Relaxed structures: P63/mmc PtSb(10-10) on P63/mmc CrSb(10-10)

1 cell of PtSb(10-10) on 1 of CrSb(10-10), with [1-210] along [1-210]; the film is strained by +0.0% and −0.4% in the plane and +0.2% along its normal. The learned potential PET-MAD placed the film on the substrate, for up to three pairs of terminations. DFT then relaxed up to 6 Å on each side of the interface, with the rest of the substrate held and the rest of the film rigid, and the same atoms of each slab alone.

The interface (8 Cr, 8 Pt and 16 Sb atoms), relaxed in r2SCAN+rVV10:
32
Lattice="4.1609 0 0 0 5.5009 0 0 0 40.96" pbc="T T F"
Sb 0 1.375 6.746
Cr 2.08 0 7.947
Cr 2.08 2.751 7.947
Sb 0 4.126 9.148
Sb 2.08 1.375 10.35
Cr 0 0 11.551
Cr 0 2.751 11.551
Sb 2.08 4.126 12.752
Sb 0 1.375 13.953
Cr 2.08 0.005 15.151
Cr 2.08 2.746 15.151
Sb 4.16 4.126 16.34
Sb 2.075 1.375 17.557
Cr 4.155 2.759 18.736
Cr 4.155 5.493 18.736
Sb 2.074 4.126 19.948
Sb 4.148 1.375 21.14
Pt 2.069 0.001 22.348
Pt 2.065 2.752 22.347
Sb 4.147 4.126 23.544
Sb 2.063 1.377 24.735
Pt 4.144 0.004 25.933
Pt 4.141 2.752 25.935
Sb 2.062 4.129 27.156
Sb 4.142 1.378 28.359
Pt 2.06 0.007 29.547
Pt 2.062 2.749 29.55
Sb 4.142 4.127 30.715
Sb 2.061 1.375 31.997
Pt 4.137 2.757 33.044
Pt 4.14 5.491 33.046
Sb 2.062 4.126 34.26

The strained slab of P63/mmc PtSb(10-10) alone (8 Pt and 8 Sb atoms), relaxed in r2SCAN+rVV10:
16
Lattice="4.1609 0 0 0 5.5009 0 0 0 26.88" pbc="T T F"
Sb 4.126 1.379 6.944
Pt 2.045 0.012 8.143
Pt 2.046 2.745 8.142
Sb 4.126 4.129 9.149
Sb 2.047 1.379 10.492
Pt 4.127 2.763 11.629
Pt 4.127 5.496 11.625
Sb 2.047 4.13 12.839
Sb 4.127 1.379 14.043
Pt 2.045 0.008 15.23
Pt 2.048 2.75 15.233
Sb 4.127 4.128 16.398
Sb 2.046 1.376 17.68
Pt 4.122 2.759 18.727
Pt 4.125 5.492 18.729
Sb 2.047 4.127 19.944
